Relaxed structures from a DFT study of P on Al's site at the 1/2⟨110⟩ 60° dislocation in Al (Fm-3m)

They can include metastable forms and reference structures, such as a clean host or a free molecule. Learned potentials proposed many of the starting structures, and made any amorphous part.

The defect in the dipole's cell (Al629P), relaxed in PBEsol with the first 423 atoms held:
630
Lattice="43.3893 0 -0.7098 1.2841 27.7781 0.7352 0 0 8.5178" pbc="T T T"
Al 42.283 10.453 -0.291
Al 39.009 12.646 -0.262
Al 22.583 3.271 -0.233
Al 24.313 5.518 -0.17
Al 40.767 8.048 -0.192
Al 37.442 10.248 -0.186
Al 36.067 0.99 -0.058
Al 32.639 3.179 -0.118
Al 37.671 3.33 -0.068
Al 29.294 5.449 -0.14
Al 34.268 5.519 -0.109
Al 39.254 5.678 -0.104
Al 26.018 7.792 -0.125
Al 30.944 7.769 -0.119
Al 21.109 7.94 -0.125
Al 35.867 7.873 -0.133
Al 41.154 1.187 -0.003
Al 42.734 3.523 -0.03
Al 2.209 8.272 0.344
Al 3.698 10.674 0.251
Al 0.896 5.864 0.652
Al 2.873 1.386 0.794
Al 4.491 3.717 0.83
Al 39.265 24.295 0.781
Al 44.328 24.488 0.819
Al 40.845 26.63 0.753
Al 41.233 19.77 0.943
Al 42.745 22.14 0.854
Al 8.019 1.49 0.991
Al 42.991 15.171 1.014
Al 39.718 17.365 1.043
Al 18.273 1.177 1.109
Al 13.153 1.408 1.09
Al 9.747 3.768 1.118
Al 6.125 5.994 1.135
Al 41.42 12.756 1.096
Al 38.171 14.949 1.142
Al 20.053 3.373 1.179
Al 14.944 3.61 1.175
Al 21.814 5.596 1.242
Al 43.195 8.152 1.166
Al 39.868 10.345 1.187
Al 36.594 12.546 1.214
Al 33.527 0.907 1.316
Al 30.129 3.143 1.265
Al 35.153 3.246 1.332
Al 26.805 5.466 1.262
Al 31.78 5.468 1.298
Al 36.758 5.592 1.316
Al 16.768 5.804 1.251
Al 41.759 5.77 1.322
Al 11.492 6.012 1.274
Al 28.48 7.762 1.299
Al 33.406 7.808 1.298
Al 23.559 7.853 1.292
Al 18.676 8.045 1.302
Al 38.322 7.954 1.264
Al 13.914 8.303 1.338
Al 35.008 10.167 1.269
Al 38.609 1.086 1.392
Al 40.196 3.424 1.367
Al 9.278 8.399 1.398
Al 20.391 10.314 1.353
Al 15.6 10.571 1.396
Al 17.28 12.84 1.433
Al 10.841 10.766 1.463
Al 12.485 13.056 1.479
Al 14.131 15.335 1.505
Al 9.285 15.421 1.545
Al 15.8 17.611 1.541
Al 2.543 26.828 1.519
Al 4.59 8.361 1.597
Al 6.091 10.733 1.584
Al 7.673 13.087 1.55
Al 4.438 15.35 1.617
Al 1.169 17.57 1.647
Al 6.042 17.709 1.586
Al 10.927 17.733 1.557
Al 2.744 19.945 1.594
Al 12.593 20.028 1.586
Al 7.667 20.05 1.58
Al 4.342 22.299 1.57
Al 14.298 22.302 1.631
Al 9.317 22.37 1.6
Al 5.97 24.639 1.578
Al 7.621 26.969 1.622
Al 2.851 12.971 1.67
Al 16.026 24.549 1.694
Al 10.992 24.67 1.651
Al 12.698 26.944 1.728
Al 1.298 10.569 1.763
Al 17.784 26.762 1.766
Al 1.9 3.621 2.147
Al 38.295 26.529 2.14
Al 0.314 1.288 2.159
Al 3.465 5.945 2.217
Al 41.802 24.394 2.223
Al 43.389 26.731 2.198
Al 5.437 1.463 2.298
Al 43.678 19.864 2.326
Al 40.24 22.048 2.268
Al 7.12 3.751 2.441
Al 43.83 12.869 2.449
Al 42.132 17.473 2.403
Al 38.805 19.665 2.425
Al 15.714 1.298 2.523
Al 10.59 1.477 2.476
Al 42.283 10.453 2.548
Al 40.58 15.061 2.495
Al 22.583 3.271 2.606
Al 17.508 3.488 2.596
Al 12.357 3.721 2.583
Al 40.767 8.048 2.648
Al 39.009 12.646 2.577
Al 32.639 3.179 2.722
Al 29.294 5.449 2.7
Al 24.312 5.518 2.669
Al 34.268 5.519 2.73
Al 19.304 5.694 2.663
Al 39.254 5.678 2.736
Al 14.176 5.92 2.684
Al 8.78 6.023 2.666
Al 26.018 7.792 2.714
Al 30.943 7.769 2.72
Al 21.109 7.94 2.714
Al 35.867 7.873 2.706
Al 16.274 8.166 2.736
Al 37.442 10.248 2.653
Al 36.067 0.99 2.781
Al 41.154 1.187 2.837
Al 37.671 3.33 2.771
Al 42.734 3.523 2.809
Al 11.592 8.408 2.785
Al 17.988 10.436 2.791
Al 13.221 10.698 2.846
Al 6.946 8.365 2.88
Al 8.466 10.761 2.934
Al 14.886 12.964 2.875
Al 10.078 13.096 2.929
Al 16.541 15.235 2.907
Al 11.711 15.399 2.942
Al 5.264 13.044 3.023
Al 6.861 15.402 2.995
Al 3.602 17.651 3.031
Al 8.484 17.739 2.988
Al 13.367 17.689 2.969
Al 5.204 20.01 3.003
Al 15.051 19.967 3.008
Al 10.131 20.057 3.002
Al 1.852 22.226 2.984
Al 6.83 22.35 3.002
Al 11.806 22.353 3.037
Al 3.457 24.572 2.968
Al 8.481 24.676 3.034
Al 5.082 26.911 2.983
Al 3.698 10.674 3.091
Al 2.017 15.271 3.087
Al 13.506 24.626 3.097
Al 10.161 26.978 3.105
Al 2.209 8.272 3.184
Al 15.237 26.868 3.173
Al 0.896 5.864 3.491
Al 2.873 1.386 3.633
Al 39.265 24.295 3.62
Al 40.845 26.63 3.592
Al 4.491 3.717 3.669
Al 42.745 22.14 3.694
Al 44.328 24.488 3.658
Al 8.019 1.49 3.83
Al 41.233 19.77 3.782
Al 18.273 1.177 3.948
Al 13.153 1.408 3.929
Al 41.42 12.756 3.935
Al 42.991 15.171 3.853
Al 39.718 17.365 3.882
Al 20.053 3.373 4.018
Al 14.944 3.61 4.014
Al 9.747 3.768 3.958
Al 6.125 5.994 3.974
Al 43.195 8.152 4.005
Al 39.868 10.345 4.027
Al 38.171 14.949 3.981
Al 30.129 3.143 4.105
Al 26.805 5.466 4.102
Al 31.78 5.468 4.137
Al 21.814 5.596 4.082
Al 16.768 5.804 4.09
Al 11.492 6.012 4.114
Al 28.48 7.762 4.138
Al 33.406 7.808 4.137
Al 23.559 7.853 4.131
Al 18.676 8.045 4.142
Al 38.322 7.954 4.104
Al 35.008 10.167 4.108
Al 36.594 12.546 4.053
Al 33.527 0.907 4.155
Al 38.609 1.086 4.231
Al 35.153 3.246 4.171
Al 40.196 3.424 4.206
Al 36.758 5.592 4.155
Al 41.759 5.77 4.161
Al 13.914 8.303 4.177
Al 9.278 8.399 4.238
Al 20.391 10.314 4.192
Al 15.6 10.571 4.235
Al 10.841 10.766 4.302
Al 17.28 12.84 4.272
Al 12.485 13.056 4.318
Al 14.131 15.335 4.344
Al 4.59 8.361 4.436
Al 6.091 10.733 4.423
Al 7.673 13.087 4.389
Al 9.285 15.421 4.384
Al 15.8 17.611 4.38
Al 6.042 17.709 4.425
Al 10.927 17.733 4.397
Al 2.744 19.945 4.433
Al 12.593 20.028 4.425
Al 7.667 20.05 4.419
Al 4.342 22.299 4.409
Al 9.317 22.37 4.44
Al 5.97 24.639 4.417
Al 2.543 26.828 4.358
Al 2.851 12.971 4.509
Al 4.438 15.35 4.456
Al 1.169 17.57 4.487
Al 14.298 22.302 4.47
Al 16.026 24.549 4.533
Al 10.992 24.67 4.49
Al 7.621 26.969 4.461
Al 1.298 10.569 4.602
Al 17.784 26.762 4.605
Al 12.698 26.944 4.567
Al 0.314 1.288 4.998
Al 1.9 3.621 4.986
Al 38.295 26.529 4.98
Al 43.389 26.731 5.037
Al 5.437 1.463 5.137
Al 3.465 5.945 5.056
Al 40.24 22.048 5.107
Al 41.802 24.394 5.062
Al 42.132 17.473 5.243
Al 43.678 19.864 5.165
Al 10.59 1.477 5.316
Al 7.12 3.751 5.281
Al 43.83 12.869 5.289
Al 40.58 15.061 5.334
Al 38.805 19.665 5.265
Al 15.714 1.298 5.362
Al 22.583 3.271 5.445
Al 17.508 3.488 5.436
Al 12.357 3.721 5.422
Al 42.283 10.453 5.387
Al 39.009 12.646 5.417
Al 29.294 5.449 5.539
Al 24.312 5.518 5.508
Al 19.304 5.694 5.502
Al 14.176 5.92 5.523
Al 8.78 6.023 5.506
Al 35.867 7.873 5.545
Al 40.767 8.048 5.487
Al 37.442 10.248 5.493
Al 36.067 0.99 5.62
Al 32.639 3.179 5.561
Al 37.671 3.33 5.61
Al 42.734 3.523 5.648
Al 34.268 5.519 5.57
Al 39.254 5.678 5.575
Al 26.018 7.792 5.553
Al 30.944 7.769 5.56
Al 21.109 7.94 5.553
Al 16.274 8.166 5.576
Al 11.592 8.408 5.624
Al 17.988 10.436 5.63
Al 41.154 1.187 5.676
Al 6.946 8.365 5.72
Al 13.221 10.698 5.685
Al 14.886 12.964 5.714
Al 16.541 15.235 5.746
Al 8.466 10.761 5.773
Al 10.078 13.096 5.768
Al 6.861 15.402 5.835
Al 11.711 15.399 5.781
Al 8.484 17.739 5.827
Al 13.367 17.689 5.809
Al 5.204 20.01 5.842
Al 15.051 19.967 5.847
Al 10.131 20.057 5.841
Al 1.852 22.226 5.823
Al 6.83 22.35 5.841
Al 3.457 24.572 5.807
Al 5.082 26.911 5.823
Al 3.698 10.674 5.93
Al 5.264 13.044 5.863
Al 2.017 15.271 5.926
Al 3.602 17.651 5.871
Al 11.806 22.353 5.877
Al 13.506 24.626 5.936
Al 8.481 24.676 5.873
Al 10.161 26.978 5.945
Al 2.209 8.272 6.023
Al 15.237 26.868 6.012
Al 0.896 5.864 6.33
Al 40.845 26.63 6.432
Al 2.873 1.386 6.472
Al 4.491 3.717 6.508
Al 42.745 22.14 6.533
Al 39.265 24.295 6.459
Al 44.328 24.488 6.497
Al 41.233 19.77 6.622
Al 8.019 1.49 6.669
Al 42.991 15.171 6.692
Al 39.718 17.365 6.722
Al 18.273 1.177 6.787
Al 13.153 1.408 6.769
Al 9.747 3.768 6.797
Al 6.125 5.994 6.814
Al 43.195 8.152 6.845
Al 41.42 12.756 6.775
Al 38.171 14.949 6.82
Al 30.129 3.143 6.944
Al 20.053 3.373 6.858
Al 14.944 3.61 6.853
Al 26.805 5.466 6.941
Al 21.814 5.596 6.921
Al 16.768 5.804 6.929
Al 38.322 7.954 6.943
Al 35.008 10.167 6.948
Al 39.868 10.345 6.866
Al 36.594 12.546 6.893
Al 33.527 0.907 6.995
Al 35.153 3.246 7.01
Al 40.196 3.424 7.046
Al 31.78 5.468 6.976
Al 36.758 5.592 6.995
Al 41.759 5.77 7
Al 11.493 6.012 6.953
Al 28.48 7.762 6.977
Al 33.406 7.808 6.976
Al 23.559 7.853 6.971
Al 18.676 8.045 6.981
Al 13.914 8.303 7.016
Al 20.391 10.314 7.032
Al 38.609 1.086 7.071
Al 9.278 8.399 7.077
Al 15.6 10.571 7.074
Al 10.841 10.766 7.142
Al 17.28 12.84 7.112
Al 7.673 13.087 7.228
Al 12.485 13.056 7.157
Al 14.131 15.335 7.183
Al 9.285 15.421 7.223
Al 15.8 17.611 7.219
Al 10.927 17.733 7.236
Al 4.342 22.299 7.248
Al 2.543 26.828 7.197
Al 4.59 8.361 7.275
Al 6.091 10.733 7.262
Al 2.851 12.971 7.348
Al 4.438 15.35 7.295
Al 1.169 17.57 7.326
Al 6.042 17.709 7.265
Al 2.744 19.945 7.273
Al 12.593 20.028 7.264
Al 7.667 20.05 7.258
Al 14.298 22.302 7.31
Al 9.317 22.37 7.279
Al 5.97 24.639 7.256
Al 10.992 24.67 7.33
Al 7.621 26.969 7.301
Al 1.298 10.569 7.442
Al 16.026 24.549 7.372
Al 17.784 26.762 7.445
Al 12.698 26.944 7.406
Al 0.314 1.288 7.838
Al 1.9 3.621 7.826
Al 38.295 26.529 7.819
Al 3.465 5.945 7.895
Al 40.24 22.048 7.947
Al 41.802 24.394 7.901
Al 43.389 26.731 7.876
Al 5.437 1.463 7.977
Al 43.678 19.864 8.005
Al 7.12 3.751 8.12
Al 43.83 12.869 8.128
Al 42.132 17.473 8.082
Al 38.805 19.665 8.104
Al 15.714 1.298 8.202
Al 10.59 1.477 8.155
Al 40.58 15.061 8.174
Al 17.508 3.488 8.275
Al 12.357 3.721 8.262
Al 19.304 5.694 8.341
Al 8.78 6.023 8.345
Al 14.176 5.92 8.362
Al 16.274 8.166 8.415
Al 11.592 8.408 8.464
Al 17.988 10.436 8.47
Al 13.221 10.698 8.524
Al 6.946 8.365 8.559
Al 8.466 10.761 8.613
Al 14.886 12.964 8.553
Al 10.078 13.096 8.607
Al 16.541 15.235 8.586
Al 11.711 15.399 8.621
Al 13.367 17.689 8.648
Al 3.457 24.572 8.647
Al 5.264 13.044 8.702
Al 6.861 15.402 8.674
Al 3.602 17.651 8.71
Al 8.484 17.739 8.667
Al 5.204 20.01 8.681
Al 15.051 19.967 8.687
Al 10.131 20.057 8.68
Al 1.852 22.226 8.663
Al 6.83 22.35 8.681
Al 11.806 22.353 8.716
Al 8.481 24.676 8.713
Al 5.082 26.911 8.662
Al 2.017 15.271 8.766
Al 13.506 24.626 8.776
Al 10.161 26.978 8.784
Al 15.237 26.868 8.852
Al 25.912 0.871 -0.265
Al 20.83 1.055 -0.304
Al 30.986 0.849 -0.161
Al 27.617 3.147 -0.19
Al 34.173 12.471 -0.157
Al 27.684 10.087 -0.096
Al 32.569 10.112 -0.125
Al 22.81 10.209 -0.08
Al 29.326 12.399 -0.086
Al 30.929 14.741 -0.091
Al 24.479 12.486 -0.044
Al 26.126 14.763 -0.018
Al 27.132 21.741 0.191
Al 32.481 21.827 0.329
Al 23.682 24.198 0.289
Al 28.862 24.042 0.352
Al 25.464 26.398 0.377
Al 30.588 26.325 0.473
Al 34.125 24.099 0.64
Al 35.737 26.432 0.669
Al 37.713 21.953 0.815
Al 23.376 0.945 1.13
Al 36.39 19.55 1.111
Al 28.448 0.84 1.197
Al 25.103 3.192 1.204
Al 34.904 17.148 1.206
Al 25.243 10.131 1.33
Al 30.127 10.08 1.312
Al 31.75 12.422 1.304
Al 33.342 14.781 1.276
Al 26.9 12.42 1.357
Al 22.07 12.589 1.394
Al 28.53 14.731 1.363
Al 23.728 14.863 1.426
Al 30.125 17.078 1.358
Al 31.626 19.461 1.403
Al 18.942 15.116 1.468
Al 25.393 17.132 1.451
Al 20.632 17.388 1.509
Al 22.373 19.654 1.545
Al 27.017 19.396 1.557
Al 17.509 19.881 1.586
Al 24.453 21.884 1.622
Al 19.313 22.125 1.638
Al 29.843 21.804 1.656
Al 26.272 24.074 1.722
Al 21.11 24.329 1.704
Al 28.021 26.336 1.828
Al 22.903 26.515 1.779
Al 31.496 24.072 1.865
Al 33.176 26.356 2.006
Al 35.146 21.871 2.105
Al 36.709 24.196 2.158
Al 20.831 1.055 2.534
Al 37.308 17.252 2.536
Al 25.913 0.872 2.575
Al 35.758 14.85 2.63
Al 30.988 0.85 2.679
Al 27.617 3.15 2.651
Al 27.685 10.086 2.742
Al 32.568 10.112 2.714
Al 34.173 12.471 2.683
Al 30.934 14.74 2.746
Al 32.507 17.091 2.711
Al 33.995 19.459 2.694
Al 22.81 10.209 2.759
Al 29.326 12.398 2.754
Al 24.478 12.485 2.796
Al 19.672 12.709 2.832
Al 26.125 14.765 2.82
Al 27.77 17.041 2.836
Al 21.333 14.982 2.869
Al 23.018 17.252 2.906
Al 18.224 17.509 2.948
Al 29.331 19.426 2.91
Al 24.697 19.512 2.97
Al 19.953 19.776 2.995
Al 21.855 22.01 3.047
Al 27.143 21.801 3.056
Al 16.8 22.223 3.058
Al 23.679 24.197 3.128
Al 18.561 24.447 3.122
Al 32.478 21.825 3.169
Al 28.876 24.052 3.194
Al 25.467 26.394 3.219
Al 20.341 26.642 3.192
Al 30.595 26.33 3.312
Al 34.117 24.098 3.48
Al 35.737 26.432 3.509
Al 37.714 21.952 3.654
Al 36.39 19.549 3.95
Al 28.448 0.839 4.035
Al 23.377 0.944 3.969
Al 25.103 3.192 4.042
Al 34.904 17.148 4.047
Al 31.749 12.421 4.144
Al 33.343 14.78 4.116
Al 25.242 10.132 4.17
Al 30.128 10.081 4.151
Al 26.899 12.418 4.195
Al 22.07 12.586 4.232
Al 28.531 14.721 4.211
Al 30.136 17.064 4.204
Al 23.726 14.859 4.267
Al 18.942 15.114 4.307
Al 25.389 17.118 4.294
Al 20.63 17.386 4.348
Al 27.02 19.377 4.322
Al 31.644 19.461 4.27
Al 22.36 19.653 4.411
Al 17.51 19.881 4.424
Al 29.831 21.8 4.494
Al 24.462 21.888 4.466
Al 19.312 22.125 4.477
Al 21.112 24.328 4.543
Al 26.279 24.071 4.577
Al 22.903 26.516 4.619
Al 31.49 24.07 4.707
Al 28.022 26.338 4.669
Al 33.173 26.354 4.846
Al 35.149 21.873 4.944
Al 36.711 24.197 4.997
Al 25.912 0.873 5.414
Al 20.829 1.056 5.374
Al 37.31 17.25 5.375
Al 30.988 0.849 5.518
Al 27.618 3.147 5.488
Al 34.173 12.471 5.523
Al 35.757 14.851 5.469
Al 34.006 19.458 5.54
Al 27.685 10.086 5.583
Al 32.569 10.112 5.553
Al 22.81 10.208 5.599
Al 29.327 12.399 5.596
Al 24.477 12.484 5.634
Al 30.931 14.74 5.59
Al 32.505 17.094 5.556
Al 19.671 12.71 5.672
Al 26.125 14.755 5.661
Al 21.334 14.985 5.707
Al 27.757 17.048 5.668
Al 23.017 17.258 5.747
Al 18.223 17.509 5.786
Al 29.278 19.437 5.75
Al 24.755 19.514 5.812
Al 19.948 19.777 5.84
Al 27.115 21.715 5.907
Al 21.854 22.012 5.888
Al 16.799 22.224 5.897
Al 32.476 21.823 6.009
Al 28.853 24.041 6.027
Al 23.686 24.202 5.964
Al 18.563 24.447 5.961
Al 20.342 26.641 6.032
Al 25.466 26.399 6.06
Al 30.586 26.324 6.153
Al 34.121 24.098 6.319
Al 35.737 26.432 6.348
Al 37.716 21.954 6.492
Al 23.375 0.946 6.808
Al 36.395 19.549 6.791
Al 28.449 0.838 6.874
Al 25.103 3.191 6.882
Al 34.905 17.149 6.886
Al 25.242 10.131 7.01
Al 30.127 10.081 6.991
Al 26.899 12.413 7.037
Al 31.749 12.421 6.983
Al 33.339 14.782 6.955
Al 30.114 17.08 7.044
Al 22.069 12.586 7.072
Al 28.526 14.725 7.051
Al 23.725 14.858 7.106
Al 18.943 15.115 7.147
Al 25.386 17.103 7.131
P 27.019 19.31 7.095
Al 31.619 19.466 7.103
Al 20.628 17.387 7.188
Al 22.376 19.651 7.241
Al 17.508 19.882 7.265
Al 29.834 21.811 7.325
Al 24.428 21.896 7.298
Al 19.314 22.126 7.317
Al 26.275 24.063 7.406
Al 21.113 24.329 7.381
Al 31.495 24.072 7.545
Al 28.02 26.338 7.507
Al 22.903 26.515 7.459
Al 33.173 26.355 7.684
Al 35.151 21.871 7.783
Al 36.713 24.198 7.836
Al 37.31 17.25 8.216
Al 35.757 14.85 8.308
Al 32.5 17.097 8.389
Al 34.001 19.46 8.372
Al 19.673 12.71 8.511
Al 21.336 14.987 8.548
Al 27.748 17.076 8.515
Al 23.022 17.26 8.583
Al 18.223 17.508 8.626
Al 24.783 19.521 8.613
Al 29.238 19.46 8.562
Al 19.951 19.777 8.674
Al 21.853 22.014 8.727
Al 16.798 22.225 8.737
Al 18.562 24.447 8.8
Al 20.342 26.642 8.87
